Relaxed structures from a DFT study of perovskite SrTiO3 with 1 La for Sr and 1 Al for Ti in 4 formula units; lowest arrangement found, (110) film clamped to the lattice of SrRuO3

They can include metastable forms, forms that only their symmetry keeps from distorting, and reference structures, such as a clean host or a free molecule. Many lattices were held, and may come from another functional. Learned potentials proposed many of the starting structures, and made any amorphous part.

A crystal, started in the perovskite structure (1 Al, 1 La, 12 O, 3 Sr and 3 Ti atoms), relaxed in r2SCAN+rVV10 while clamped as a (110) film:
20
Lattice="3.8314 3.8277 0.0023 3.9096 -3.9096 0 0 0 -7.8193" pbc="T T T"
O 1.971 -1.962 -7.815
O 5.813 -1.99 -7.8
Ti 5.827 -1.985 -5.86
Ti 1.953 -1.944 -5.884
O 1.673 -0.018 -5.852
O 3.896 -1.674 -5.782
O 6.074 -0.073 -5.838
O 3.85 1.584 -5.814
O 1.939 1.901 -3.903
O 5.77 1.875 -3.887
Sr 3.912 -3.904 -3.842
La 3.87 -0.031 -3.805
O 3.876 -2.026 -1.984
O 2.037 -0.042 -1.98
O 5.707 -0.039 -1.991
O 3.869 1.949 -1.952
Al 1.956 -1.953 -1.942
Ti 1.918 1.916 -1.927
Sr 3.91 -3.906 -0.067
Sr 3.871 -0.04 -0.044

A crystal, started in the perovskite structure (1 Al, 1 La, 12 O, 3 Sr and 3 Ti atoms), relaxed in LDA while clamped as a (110) film:
20
Lattice="3.7894 3.7913 0.0118 3.8642 -3.8642 0 0 0 -7.7285" pbc="T T T"
O 1.994 -1.966 -7.724
O 5.701 -1.934 -7.704
Ti 5.763 -1.959 -5.786
Ti 1.931 -1.922 -5.813
O 1.619 -0.016 -5.812
O 3.807 1.537 -5.782
O 3.851 -1.618 -5.661
O 6.035 -0.065 -5.736
O 1.975 1.839 -3.854
Sr 0.008 0.009 -3.795
La 3.823 -0.009 -3.757
O 5.654 1.883 -3.836
O 3.832 -2.012 -2.004
O 5.626 -0.034 -1.991
Al 1.934 -1.929 -1.92
O 2.028 -0.037 -1.93
Ti 1.897 1.898 -1.901
O 3.825 1.951 -1.877
Sr 7.651 -0.071 -0.055
Sr 3.828 -0.042 -0.041

A crystal, started in the perovskite structure (1 Al, 1 La, 12 O, 3 Sr and 3 Ti atoms), loosely relaxed in PBEsol while clamped as a (110) film:
20
Lattice="3.8203 3.8327 0.0117 3.9001 -3.9001 0 0 0 -7.8002" pbc="T T T"
O 5.694 -1.93 -7.79
Ti 1.902 -1.884 -5.881
Ti 5.777 -1.917 -5.852
O 1.611 0.003 -5.874
O 3.804 1.585 -5.873
O 6.044 -0.044 -5.811
O 3.851 -1.624 -5.696
O 1.988 1.883 -3.904
O 5.632 1.916 -3.888
Sr 3.87 -3.846 -3.848
La 3.817 0.047 -3.806
O 3.832 -1.988 -2.062
Al 1.915 -1.914 -1.954
O 2.005 -0.004 -1.972
O 5.644 -0.001 -2.019
Ti 5.776 -1.946 -1.934
O 3.818 2 -1.887
Sr 3.86 -3.86 -0.082
Sr 3.822 -0.004 -0.057
O 1.997 -1.953 -0.007
